Relaxed structures from a DFT study of Co substituting for Al at the Σ5 (210)[001] symmetric tilt grain boundary in L12 Al3Sc

They can include metastable forms and reference structures, such as a clean host or a free molecule. Learned potentials proposed many of the starting structures, and made any amorphous part.

A bicrystal and its third vector (Al125CoSc42), relaxed in r2SCAN:
168
Lattice="12.2598 0 0 0 9.1379 0.0047 0.0001 0.0135 26.2445" pbc="T T T"
Al 2.042 1.534 0.213
Al 6.128 1.533 0.211
Al 10.216 1.533 0.211
Sc 0.003 8.473 0.864
Sc 4.081 8.473 0.864
Sc 8.172 8.473 0.864
Al 2.042 4.009 1.26
Al 6.128 4.005 1.261
Al 10.216 4.005 1.261
Al 0.001 2.267 1.924
Al 4.083 2.267 1.924
Al 8.172 2.267 1.925
Al 2.042 6.923 2.252
Al 6.128 6.93 2.253
Al 10.216 6.93 2.253
Al 2.042 0.46 2.859
Al 6.128 0.462 2.858
Al 10.216 0.462 2.858
Sc 0 5.026 2.961
Sc 4.084 5.026 2.961
Sc 8.172 5.028 2.962
Al 0.001 7.795 3.824
Al 4.083 7.795 3.824
Al 8.172 7.799 3.823
Al 2.042 3.202 3.881
Al 6.128 3.203 3.879
Al 10.216 3.203 3.879
Sc 0.001 1.387 4.743
Sc 4.084 1.387 4.743
Sc 8.172 1.39 4.745
Al 2.042 5.926 4.808
Al 6.127 5.93 4.804
Al 10.217 5.93 4.804
Al 2.042 8.689 5.64
Al 6.125 8.691 5.64
Al 10.219 8.691 5.64
Al 0 4.117 5.696
Al 4.084 4.117 5.696
Al 8.172 4.122 5.693
Al 2.042 2.29 6.601
Al 6.122 2.295 6.593
Al 10.222 2.295 6.593
Sc 0.004 6.862 6.591
Sc 4.08 6.862 6.591
Sc 8.172 6.869 6.584
Al 0.013 0.468 7.512
Al 4.072 0.468 7.512
Al 8.172 0.47 7.498
Al 6.125 5.038 7.54
Al 10.219 5.038 7.54
Al 2.042 5.031 7.554
Sc 0.007 3.197 8.446
Sc 4.078 3.197 8.446
Sc 8.172 3.202 8.438
Al 2.042 7.82 8.39
Al 6.12 7.813 8.377
Al 10.224 7.813 8.377
Al 2.042 1.401 9.342
Al 6.111 1.387 9.297
Al 10.233 1.387 9.297
Al 0.007 5.922 9.348
Al 4.078 5.922 9.348
Al 8.172 5.938 9.328
Sc 8.172 8.709 10.244
Al 6.113 4.12 10.314
Al 10.232 4.12 10.314
Sc 0.032 8.715 10.292
Sc 4.052 8.715 10.292
Al 2.042 4.067 10.47
Al 2.042 6.745 10.857
Al 6.126 6.79 10.874
Al 10.219 6.79 10.874
Al 8.172 2.355 11.238
Al 0.075 2.419 11.386
Al 4.01 2.42 11.386
Al 6.117 0.673 11.895
Al 10.228 0.673 11.895
Al 2.042 0.857 12.045
Sc 4.105 5.296 12.28
Sc 8.172 5.291 12.258
Sc 12.239 5.296 12.28
Co 2.042 3.157 12.831
Al 6.158 3.108 12.967
Al 10.186 3.108 12.967
Al 2.042 7.688 13.238
Al 6.146 7.672 13.293
Al 10.198 7.672 13.293
Sc 4.148 0.673 14.005
Sc 8.172 0.7 14.003
Sc 12.197 0.673 14.005
Al 2.042 5.074 14.233
Al 6.145 5.235 14.36
Al 10.2 5.235 14.36
Al 0.031 6.896 14.977
Al 4.054 6.896 14.977
Al 8.172 6.932 15.031
Al 2.042 2.306 15.068
Al 6.14 2.219 15.385
Al 10.205 2.219 15.385
Al 2.042 8.752 15.902
Sc 4.1 4.139 15.975
Sc 8.172 4.147 16.026
Sc 12.244 4.139 15.975
Al 6.131 8.701 15.96
Al 10.213 8.701 15.96
Al 0.043 1.395 16.87
Al 4.041 1.395 16.87
Al 8.172 1.379 16.934
Al 2.042 5.962 16.88
Al 6.127 5.973 16.96
Al 10.217 5.973 16.96
Al 2.042 3.234 17.791
Sc 0.012 7.792 17.789
Sc 4.073 7.792 17.789
Sc 8.172 7.791 17.826
Al 6.128 3.255 17.881
Al 10.217 3.255 17.881
Al 2.042 0.487 18.704
Al 6.118 0.496 18.705
Al 10.226 0.496 18.705
Al 0.015 5.057 18.736
Al 4.069 5.057 18.736
Al 8.172 5.058 18.764
Sc 0.009 2.322 19.645
Sc 4.076 2.322 19.645
Al 2.042 6.884 19.64
Sc 8.172 2.322 19.672
Al 6.122 6.888 19.658
Al 10.223 6.888 19.658
Al 0 8.715 20.545
Al 4.084 8.715 20.545
Al 2.042 4.145 20.592
Al 6.124 4.145 20.611
Al 10.221 4.145 20.611
Al 8.172 8.716 20.558
Al 2.042 1.392 21.437
Al 6.124 1.386 21.442
Al 10.221 1.386 21.442
Sc 0.004 5.984 21.498
Sc 4.08 5.984 21.498
Sc 8.172 5.984 21.508
Al 0.003 3.254 22.419
Al 4.082 3.254 22.419
Al 8.172 3.256 22.427
Al 2.042 7.799 22.361
Al 6.126 7.798 22.368
Al 10.218 7.798 22.368
Sc 0.001 0.485 23.28
Sc 4.083 0.485 23.28
Sc 8.172 0.485 23.283
Al 2.042 5.056 23.383
Al 6.126 5.058 23.389
Al 10.218 5.058 23.389
Al 2.042 2.384 23.995
Al 6.126 2.386 23.994
Al 10.218 2.386 23.994
Al 0 6.864 24.318
Al 4.084 6.864 24.318
Al 8.172 6.864 24.325
Al 2.042 8.606 24.981
Al 6.126 8.603 24.984
Al 10.218 8.603 24.984
Sc 0.001 3.937 25.379
Sc 4.083 3.937 25.379
Sc 8.172 3.936 25.379
Al 2.042 6.131 26.032
Al 6.128 6.13 26.037
Al 10.216 6.13 26.037
